Relaxed structures: amorphous As23Si7Se70

A learned potential made each cell by melting and quenching, and DFT then relaxed it at 0 K.

A cell of the glass, with its volume free (As22Se68Si7), relaxed in r2SCAN+rVV10:
97
Lattice="14.159 0 0 0 14.159 0 0 0 14.159" pbc="T T T"
As 5.913 0.52 0.022
Si 0.899 9.863 0.171
Se 0.252 12.061 0.18
Si 8.227 11.965 0.424
Se 4.36 6.828 0.459
Se 4.869 3.176 0.943
As 7.917 4.832 0.943
As 1.378 5.653 0.927
Se 9.935 3.488 1.02
As 11.265 12.19 1.055
Se 12.274 1.179 1.349
Se 8.598 7.143 1.278
Se 4.184 13.669 1.383
Se 13.379 4.73 1.461
Se 9.274 13.686 1.487
As 5.293 10.247 1.733
Se 14.091 2.492 1.91
Se 2.068 9.28 2.053
Se 7.631 10.581 2.159
Se 11.028 10.255 2.508
As 3.314 1.35 2.633
As 5.579 6.59 2.559
Se 0.942 7.295 2.657
Se 7.973 4.416 3.358
As 9.566 6.265 3.391
Se 1.592 13.802 3.507
Se 5.118 8.706 3.596
Se 3.99 5.336 3.898
Se 10.574 1.582 4.285
Se 4.976 1.504 4.415
Se 11.639 11.541 4.392
As 13.755 10.386 4.837
Se 12.535 6.186 4.925
Se 8.649 7.877 4.939
Se 4.311 11.784 4.857
As 12.733 0.725 5.078
Se 8.247 13.293 5.078
Si 2.406 12.915 5.395
Se 5.71 5.4 5.511
Se 10.672 5.001 5.851
Si 9.748 0.52 6.139
Se 13.699 2.671 6.165
Si 3.838 1.88 6.343
Se 7.66 11.372 6.303
Se 0.096 6.208 6.411
Se 0.651 11.834 6.428
Se 2.53 3.783 6.467
Se 12.396 9.397 6.589
Se 3.128 8.624 6.73
As 9.709 6.965 6.935
Se 11.672 13.666 6.915
As 5.381 11.657 7.038
Se 2.727 0.11 7.225
Se 9.061 2.319 7.331
As 5.423 9.105 7.353
As 4.501 4.687 7.538
Se 5.388 2.444 7.899
Se 7.746 5.944 7.941
Se 13.76 8.079 7.917
As 13.003 2.525 8.479
Se 11.859 4.684 8.905
Se 10.099 10.074 8.884
As 2.514 8.884 9.05
Se 13.949 13.639 9.29
Si 8.395 1.482 9.381
Se 0.952 3.148 9.548
Se 10.162 12.382 9.468
Se 7.045 13.96 9.488
Se 2.118 6.488 9.573
Se 4.839 9.145 9.705
Se 8.043 9.48 9.819
As 8.778 5.199 10.055
Se 10.516 1.328 10.343
Se 7.391 3.255 10.462
As 12.171 12.816 10.741
As 13.097 5.474 10.843
Se 10.836 7.788 11.034
Se 13.145 10.628 11
Se 1.303 13.638 11.121
Se 4.418 4.228 11.431
Se 13.992 3.352 11.611
Se 3.314 6.286 11.616
Se 7.404 6.333 11.717
As 8.658 8.362 11.927
Se 4.728 1.014 12.135
Si 0.706 11.642 12.101
Se 11.309 5.931 12.47
Se 2.304 10.052 12.48
As 9.932 0.705 12.651
Se 10.122 3.099 12.869
Se 12.286 0.295 13.23
As 3.481 2.812 13.207
Se 0.726 6.977 13.162
Se 6.501 12.417 13.191
Se 10.038 11.099 13.419
Se 13.276 8.474 14.022
Se 5.603 8.688 14.006

A cell of the glass, with its volume free (As24Se72Si7), relaxed in r2SCAN+rVV10:
103
Lattice="14.6065 0 0 0 14.6065 0 0 0 14.6065" pbc="T T T"
Se 6.084 10.427 0.017
As 2.933 12.264 0.231
Se 1.019 4.191 0.345
Se 14.156 12.299 0.284
Se 9.456 0.636 0.415
Se 11.97 4.96 0.696
Se 10.262 8.272 0.797
Se 4.104 1.06 0.91
As 6.543 1.323 0.858
Si 12.279 7.221 0.886
Se 6.693 7.511 1.319
Se 7.925 11.109 1.298
As 1.611 9.684 2.2
Se 11.24 11.354 2.166
Se 8.506 4.685 2.284
Se 1.67 7.26 2.336
Se 5.101 6.27 2.504
Se 3.503 12.324 2.623
As 6.243 4.04 2.659
As 9.194 14.401 2.706
Se 13.082 8.102 2.819
Se 6.829 0.137 2.952
As 10.852 9.105 2.998
Se 13.134 14.343 2.987
Se 3.717 10.087 3.278
Se 7.526 10.411 3.534
Se 2.782 4.096 3.573
Se 10.096 1.807 3.716
Se 14.049 4.288 3.719
Si 12.324 12.41 3.861
Se 3.612 0.842 4.619
Se 13.857 10.935 4.679
As 11.958 0.813 4.838
As 11.085 6.29 4.787
Se 1.586 7.343 4.761
Se 6.291 3.653 5.03
Si 4.107 3.011 5.086
Se 7.666 12.129 5.114
As 1.224 5.009 5.212
Se 12.293 4.259 5.27
Se 7.884 7.262 5.583
Se 11.114 13.254 5.612
Se 9.128 5.272 5.808
Se 5.444 12.384 5.928
As 5.427 0.169 6.123
Se 11.897 7.891 6.445
As 14.235 12.268 6.644
Se 0.77 1.342 6.748
Se 1.813 11.224 6.941
Se 3.789 3.629 7.261
Se 4.624 7.042 7.363
As 13.542 6.49 7.458
Se 6.529 9.83 7.519
As 7.016 7.491 7.799
Se 0.943 7.874 7.908
Se 8.331 1.482 8.007
Si 2.728 1.749 7.97
Se 13.828 2.496 8.119
Se 13.021 10.829 8.148
Se 4.11 14.542 8.142
As 4.283 9.228 8.24
Se 9.844 9.514 9.11
Se 9.806 12.949 9.209
Se 7.089 2.985 9.288
Se 1.943 11.508 9.266
Se 9.621 6.36 9.559
Se 13.184 0.987 9.84
Se 0.783 6.401 9.828
Se 12.968 6.742 9.779
As 8.21 0.002 9.895
As 0.846 0.106 9.966
Se 3.774 5.515 10.034
As 14.173 11.831 9.975
Se 2.177 2.153 10.137
As 8.503 11.197 10.24
Se 10.527 4.338 10.335
Se 4.637 9.217 10.713
As 10.257 8.16 11.064
As 8.554 3.328 11.242
Se 9.754 1.253 11.282
Si 4.651 7.094 11.431
Se 14.07 10.054 11.562
Se 13.812 4.203 11.969
Se 6.785 6.32 11.96
As 3.038 4.611 12.199
Se 1.189 13.848 12.199
Se 12.028 13.119 12.254
Se 8.282 8.87 12.364
Se 9.456 10.958 12.471
Se 5.048 3.28 12.591
Se 3.921 1.312 13.171
As 0.553 2.565 13.179
Se 3.348 6.775 13.289
As 12.683 11.038 13.298
Si 13.83 13.94 13.386
Se 5.043 12.283 13.625
Se 13.86 7.502 13.84
Si 13.827 5.229 13.986
Se 7.558 14.235 14.054
Se 13.343 1.362 14.253
As 6.222 5.765 14.289
Se 8.3 4.476 14.533
Se 2.474 9.926 14.539

A cell of the glass, with its volume free (As22Se68Si7), relaxed in r2SCAN+rVV10:
97
Lattice="14.1934 0 0 0 14.1934 0 0 0 14.1934" pbc="T T T"
Se 5.158 8.657 0.17
As 9.226 7.029 0.261
As 0.068 0.475 0.464
Se 13.126 2.656 0.451
As 7.883 0.369 0.556
Se 2.917 8.067 0.708
Se 9.119 2.38 1.134
Se 3.899 4.555 1.143
Se 7.394 5.708 1.118
Se 5.344 10.81 1.134
As 12.643 8.123 1.241
Se 9.573 12.948 1.205
As 4.465 0.681 1.735
Se 0.228 5.17 1.793
Se 1.987 11.795 1.921
Se 12.273 10.405 2.009
Se 5.327 2.992 2.065
Se 10.759 6.824 2.149
Se 12.876 13.813 2.256
Se 6.572 14.062 2.558
Se 2.063 4.188 2.716
Se 0.112 7.418 2.82
Si 0.316 12.583 3.265
As 2.652 9.884 3.411
Se 5.056 10.353 3.399
Se 8.445 10.304 3.713
Se 11.752 4.237 3.95
Se 4.851 6.753 4.118
Se 13.252 10.843 4.161
As 8.514 8.012 4.532
Se 7.883 4.564 4.719
Se 1.248 14.067 4.743
Se 9.484 1.413 4.839
As 3.374 12.893 4.83
Se 12.828 2.37 4.914
As 7.187 2.233 5.121
Si 9.896 3.629 5.144
Se 10.892 8.056 5.251
As 3.146 5.738 5.568
Se 2.517 10.772 5.634
Se 9.265 11.429 5.618
Se 0.14 8.053 5.765
As 5.265 8.324 5.911
Se 3.984 3.493 6.062
Se 7.692 13.083 6.122
Se 0.088 5.805 6.669
Se 7.562 8.006 6.708
Se 4.29 13.838 6.848
Se 13.338 12.612 7.019
As 11.964 2.19 7.222
As 5.834 11.977 7.208
Se 10.481 4.037 7.336
Se 7.061 2.152 7.52
Se 4.005 6.96 7.488
Se 10.92 7.764 7.546
As 5.739 4.18 7.598
Se 1.107 1.554 7.752
Se 0.271 8.982 7.984
Se 11.469 11.93 8.251
Se 13.767 3.202 8.509
Se 0.596 13.662 8.649
As 13.775 6.788 8.832
As 11.624 9.628 9.033
Se 3.03 10.868 9.025
Se 6.397 12.677 9.433
Se 5.911 8.937 9.52
Se 4.636 3.494 9.674
Se 1.667 5.96 9.735
Se 7.721 5.648 9.822
Se 9.35 10.135 9.769
Si 4.288 12.333 10.257
Se 3.433 0.228 10.492
As 3.818 9.285 10.699
Si 6.106 4.562 11.018
As 6.957 7.539 11.153
Se 0.906 2.688 11.319
Se 11.353 2.44 11.356
Se 9.59 13.594 11.731
Se 0.801 8.485 11.774
As 9.694 9.184 11.944
As 1.203 6.125 12.074
Se 5.084 6.305 12.107
Se 4.286 11.184 12.208
Se 13.025 5.594 12.308
Si 13.185 3.307 12.43
Se 6.835 2.948 12.483
Se 13.242 13.655 12.747
As 2.671 0.002 12.761
Se 9.869 5.213 12.984
Se 7.939 10.46 13.004
Se 11.439 10.586 13.029
As 11.145 0.72 13.058
Se 2.494 2.41 13.053
Si 9.629 11.957 13.326
Se 4.905 0.015 13.664
Se 1.287 9.421 13.916
Si 8.204 4.015 13.98

A cell of the glass, with its volume free (As24Se72Si7), relaxed in r2SCAN+rVV10:
103
Lattice="14.5003 0 0 0 14.5003 0 0 0 14.5003" pbc="T T T"
Se 7.576 6.752 0.017
Se 3.227 9.606 0.005
Se 6.205 3.39 0.309
As 9.396 14.495 0.551
As 1.577 14.063 0.661
As 13.855 2.425 1.068
Se 12.851 11.096 1.137
As 2.891 6.136 1.237
Se 1.628 1.838 1.525
Se 5.041 7.114 1.759
Si 12.123 5.248 1.873
As 4.752 0.241 2.142
Se 11.276 14.235 2.104
Se 9.944 4.646 2.306
Se 1.394 7.706 2.419
Se 0.282 11.137 2.492
Se 4.099 12.45 2.537
Se 7.751 12.843 2.478
Se 8.389 8.074 2.585
Se 11.218 11.958 2.597
Se 3.245 4.387 2.834
Se 12.123 7.358 2.784
Se 0.572 13.447 2.759
Se 13.69 3.999 2.934
As 6.077 11.165 2.882
Se 6.791 0.247 3.408
Si 10.025 6.66 3.363
As 4.758 5.987 3.907
Se 6.706 4.558 4.117
Se 9.04 9.714 4.165
Se 1.232 6.654 4.514
Se 10.157 1.142 5.24
Se 6.25 11.265 5.346
As 4.036 2.838 5.681
Se 1.626 3.06 5.66
Se 9.882 6.525 5.667
As 14.376 8.301 5.726
Se 1.243 10.295 5.846
Se 6.363 7.689 5.942
Se 9.762 3.282 6.046
Se 9.635 12.372 5.952
Se 4.168 11.918 6.122
As 8.647 8.518 6.25
Se 11.957 12.377 6.336
As 6.782 5.326 6.423
As 3.369 9.731 6.781
Se 4.391 4.91 6.906
Se 0.153 0.131 7.241
Se 3.851 0.916 7.228
As 9.486 14.439 7.225
Se 7.135 0.466 7.273
Se 13.269 4.106 7.328
Si 1.743 1.749 7.52
Se 0.61 6.961 7.569
Se 11.699 8.993 7.683
As 11.166 3.164 8.032
Si 12.015 11.119 8.275
As 12.683 6.19 8.388
Se 6.904 10.946 8.662
Se 10.413 5.119 9.106
Se 14.133 11.427 9.076
Se 3.088 10.294 9.163
Si 14.409 13.681 9.328
Se 1.762 3.063 9.409
Se 9.474 8.168 9.443
Si 6.917 1.069 9.495
Se 5.622 7.595 9.697
Se 10.469 12.01 9.689
Se 5.842 3.059 9.821
Si 5.242 9.856 9.803
Se 9.069 1.095 10.29
As 3.675 1.828 10.264
Se 2.319 6.691 10.262
As 0.295 8.026 10.506
Se 5.591 14.008 10.55
Se 12.871 0.305 10.577
Se 13.163 6.273 10.71
As 7.202 12.184 10.727
Se 1.759 13.791 10.663
Se 7.644 7.507 10.925
As 9.537 10.119 10.886
As 0.345 0.888 11.911
Se 5.591 10.784 11.865
Se 8.865 4.221 12.148
Se 11.473 9.721 12.285
As 8.587 1.879 12.537
Se 2.913 6.236 12.473
Se 3.225 2.425 12.594
Se 0.196 8.312 12.942
As 6.725 4.976 13.03
Se 0.079 10.627 12.975
Se 2.398 11.213 13.024
As 5.537 1.78 13.13
Se 4.299 8.063 13.065
Se 9.65 7.139 13.383
Se 10.717 1.288 13.477
Se 9.649 12.658 13.498
Se 14.081 14.04 13.779
Se 14.464 4.071 13.922
Se 12.337 5.111 14.074
Se 8.418 10.767 14.216
As 10.346 9.232 14.382
Se 5.415 14.233 14.397

A cell of the glass, with its volume free (As22Se68Si7), relaxed in r2SCAN+rVV10:
97
Lattice="14.2736 0 0 0 14.2736 0 0 0 14.2736" pbc="T T T"
Se 6.598 2.682 0.057
Se 7.867 10.812 0.099
Se 1.731 12.844 0.102
Si 6.793 0.406 0.16
Se 10.286 1.134 0.341
Se 0.401 4.326 0.298
As 12.153 13.967 0.87
Se 3.867 5.823 1.024
Se 5.091 13.558 1.193
As 13.523 6.251 1.272
Se 8.615 14.08 1.42
Se 2.958 2.273 1.711
Si 2.148 4.424 1.74
Se 8.915 7.678 2.095
Se 11.737 4.905 2.244
Se 13.417 1.216 2.28
As 10.237 9.718 2.362
Se 1.789 8.755 2.629
Se 13.858 11.86 2.65
As 4.051 9.644 2.76
Se 8.678 3.266 2.981
Si 10.652 6.669 3.189
As 0.726 13.931 3.233
Se 12.081 8.448 3.348
Si 4.06 2.425 3.711
Se 1.691 5.259 3.845
Si 1.192 10.657 3.753
Se 5.788 0.956 4.015
Se 5.164 4.414 3.982
Se 3.228 11.663 3.955
Si 6.866 2.941 4.346
As 8.017 12.197 4.255
As 10.681 0.511 4.361
Se 4.757 8.214 4.539
Se 6.894 9.157 4.629
Se 9.83 10.616 4.574
As 0.721 3.255 4.794
Si 9.556 3.77 5.034
Se 9.847 6.03 5.267
Se 2.666 1.884 5.408
Se 11.396 2.538 5.54
Se 12.167 13.267 5.529
Se 0.002 14.248 5.573
Se 0.265 10.335 5.8
Se 8.844 13.905 5.766
Se 6.6 11.17 5.925
Se 12.752 6.604 6.335
Se 7.834 3.11 6.399
As 2.427 10.096 6.858
Se 0.475 4.069 7.123
Se 0.748 6.361 7.119
Se 11.989 8.661 7.111
Se 7.725 6.126 7.745
Se 2.88 12.297 7.779
Se 8.37 8.379 7.883
Se 4.29 5.024 8.012
Se 4.943 8.226 8.003
As 11.217 0.174 8.423
Se 4.883 2.803 8.583
Se 10.472 8.336 8.891
Se 11.199 3.479 8.963
Se 1.569 9.401 9.03
Se 11.954 12.192 9.034
As 9.527 11.896 9.127
As 2.613 2.206 9.201
As 5.853 6.364 9.287
Se 12.733 1.744 9.528
Se 5.294 9.961 9.527
As 3.096 11.042 9.845
Se 9.257 14.175 9.88
Se 3.318 0.234 10.393
Se 7.467 3.538 10.734
Se 1.121 13.767 10.811
Se 10.931 4.71 10.919
Se 1.389 5.368 10.911
Se 12.708 9.112 10.882
Se 9.129 10.524 11.079
Se 2.213 3.223 11.363
Se 3.24 6.649 11.569
As 5.9 2.243 12.024
Se 8.388 7.265 12.108
As 13.173 11.107 12.162
Se 6.854 14.228 12.207
As 9.283 3.581 12.297
As 14.1 7.859 12.383
As 6.312 10.19 12.6
Se 12.893 0.306 12.928
Se 6.184 7.778 12.875
As 1.032 0.485 13.024
As 9.482 11.979 12.956
As 3.972 12.842 13.425
Se 8.942 5.576 13.626
Se 0.472 9.888 13.557
Se 4.123 10.442 13.647
Se 12.254 6.97 13.658
Se 2.803 7.303 13.799
Se 11.475 10.914 13.907

A cell of the glass, with its volume free (As24Se72Si7), relaxed in r2SCAN+rVV10:
103
Lattice="14.6016 0 0 0 14.6016 0 0 0 14.6016" pbc="T T T"
Se 1.107 1.911 0.053
Se 8.834 6.262 0.219
As 4.535 3.033 0.273
As 2.029 8.871 0.996
Si 13.715 13.013 1.226
Se 11.955 14.46 1.232
Se 12.268 5.398 1.271
Se 6.57 0.688 1.54
Se 4.192 7.922 1.489
Se 2.785 2.15 1.712
As 8.095 12.223 1.836
As 12.471 3.077 1.903
Se 7.565 9.873 1.908
Se 13.51 10.851 1.929
Se 5.593 4.354 1.998
As 7.472 2.826 2.247
Se 4.482 12.686 2.321
Se 0.941 7.29 2.507
As 3.04 6.065 2.561
Se 10.873 8.305 2.554
Se 0.704 13.759 2.696
Se 10.213 12.194 3.067
Se 10.549 2.865 3.387
Si 9.004 9.161 3.523
As 5.385 14.593 3.546
Si 0.23 11.701 3.609
Se 13.992 3.414 3.78
Se 2.052 10.362 3.882
As 11.333 6.627 4.23
Se 9.119 5.649 4.27
As 3.856 11.842 4.487
Se 7.222 2.406 4.617
Se 7.818 7.6 4.694
Se 5.244 9.883 4.73
Se 7.042 13.171 4.702
As 4.901 3.029 4.858
Se 9.541 10.89 4.915
Se 3.351 6.213 4.995
Se 12.619 0.405 5.153
As 12.151 2.776 5.229
Se 13.411 11.641 5.393
Se 5.44 5.278 5.509
Se 0.172 6.47 5.996
Se 11.289 8.013 6.227
Se 10.623 14.518 6.292
Se 2.369 0.988 6.402
Se 1.061 8.55 6.747
Se 4.673 1.506 6.803
As 4.859 9.729 7.109
Se 6.821 13.041 7.055
As 14.513 12.905 7.164
Se 14.22 3.291 7.516
Se 8.486 3.795 7.453
As 11.471 5.96 7.468
Se 7.76 1.508 7.728
Se 7.123 9.259 7.713
Se 4.757 12.14 7.677
Si 0.173 5.47 8.034
Si 1.683 2.404 8.075
Se 3.338 3.958 8.215
Se 1.386 11.314 8.213
As 11.575 -0.001 8.529
As 14.438 9.448 8.609
Se 12.7 12.469 8.698
Se 9.597 6.5 8.848
Se 13.114 6.534 9.188
Se 1.98 5.547 9.403
Se 9.689 13.42 9.591
As 8.877 4.349 9.729
Se 6.958 1.384 9.917
Se 10.83 2.902 9.918
As 6.191 9.249 9.909
Se 1.034 1.536 10.046
Se 6.657 6.927 10.282
Se 1.296 8.584 10.339
Se 3.503 13.917 10.279
Se 9.928 9.184 10.928
As 7.959 10.535 11.102
Se 8.738 0.189 11.163
Se 3.252 1.384 11.34
As 5.57 13.303 11.523
Se 4.442 4.788 11.818
As 11.464 10.75 11.981
Si 11.365 3.138 12.12
Se 11.696 5.381 12.286
As 0.528 9.664 12.368
Se 13.147 1.713 12.461
As 5.807 6.674 12.52
Se 5.675 0.779 12.62
Se 12.833 8.875 12.643
Se 4.94 10.001 13.11
Se 1.806 0.318 13.167
Se 7.256 9.559 13.215
Se 7.399 5.052 13.321
Se 1.531 7.782 13.443
As 12.04 14.329 13.393
Se 4.713 12.287 13.549
Se 14.065 12.965 13.558
Se 3.161 4.676 13.77
Se 9.985 2.813 13.959
Se 9.06 12.601 14.245
Si 10.662 5.02 14.291
Se 10.714 10.886 14.279
